Relaxed crystal structures

Sr2TeI2 (P-3m1), relaxed in r2SCAN+rVV10:
{"group": "P-3m1", "cell": {"a": 4.734, "c": 10.804}, "sites": [["Sr", "2d", "1/3", "2/3", 0.1783], ["Te", "1a", 0, 0, 0], ["I", "2d", "1/3", "2/3", 0.6549]]}

Sr2TeBr2 (P-3m1), relaxed in r2SCAN:
{"group": "P-3m1", "cell": {"a": 4.722, "c": 9.605}, "sites": [["Sr", "2d", "1/3", "2/3", 0.2036], ["Te", "1a", 0, 0, 0], ["Br", "2d", "1/3", "2/3", 0.6473]]}

Sr2PoBr2 (P-3m1), relaxed in r2SCAN+rVV10:
{"group": "P-3m1", "cell": {"a": 4.939, "c": 8.468}, "sites": [["Sr", "2d", "1/3", "2/3", 0.2304], ["Po", "1a", 0, 0, 0], ["Br", "2d", "1/3", "2/3", 0.6291]]}

BaSr2Bi2 (P-3m1), relaxed in r2SCAN+rVV10:
{"group": "P-3m1", "cell": {"a": 5.522, "c": 8.291}, "sites": [["Ba", "1a", 0, 0, 0], ["Sr", "2d", "1/3", "2/3", 0.6514], ["Bi", "2d", "1/3", "2/3", 0.232]]}

Sr3Bi2 (P-3m1), relaxed in r2SCAN+rVV10:
{"group": "P-3m1", "cell": {"a": 5.634, "c": 7.279}, "sites": [["Sr", "1a", 0, 0, 0], ["Sr", "2d", "1/3", "2/3", 0.684], ["Bi", "2d", "1/3", "2/3", 0.2123]]}

Ba2SrBi2 (P-3m1), relaxed in r2SCAN+rVV10:
{"group": "P-3m1", "cell": {"a": 5.857, "c": 7.435}, "sites": [["Sr", "1a", 0, 0, 0], ["Ba", "2d", "1/3", "2/3", 0.6959], ["Bi", "2d", "1/3", "2/3", 0.204]]}

Ra2SrBi2 (P-3m1), relaxed in r2SCAN+rVV10:
{"group": "P-3m1", "cell": {"a": 5.946, "c": 7.672}, "sites": [["Sr", "1a", 0, 0, 0], ["Ra", "2d", "1/3", "2/3", 0.6904], ["Bi", "2d", "1/3", "2/3", 0.1962]]}

RaSr2Bi2 (Pnma), relaxed in r2SCAN+rVV10:
{"group": "Pnma", "cell": {"a": 9.136, "b": 4.892, "c": 19.069}, "sites": [["Bi", "4c", 0.1364, 0.25, 0.2022], ["Bi", "4c", 0.7483, 0.25, 0.5412], ["Ra", "4c", 0.0122, 0.25, 0.3921], ["Sr", "4c", 0.1538, 0.25, 0.7837], ["Sr", "4c", 0.3806, 0.25, 0.5674]]}

RaSr2Bi2 (C2/c), relaxed in r2SCAN+rVV10:
{"group": "C2/c", "cell": {"a": 15.099, "b": 8.943, "c": 9.198, "beta": 128.41}, "sites": [["Bi", "8f", 0.1211, 0.7329, 0.086], ["Ra", "4e", 0, 0.9506, 0.25], ["Sr", "8f", 0.14, 0.6012, 0.7565]]}
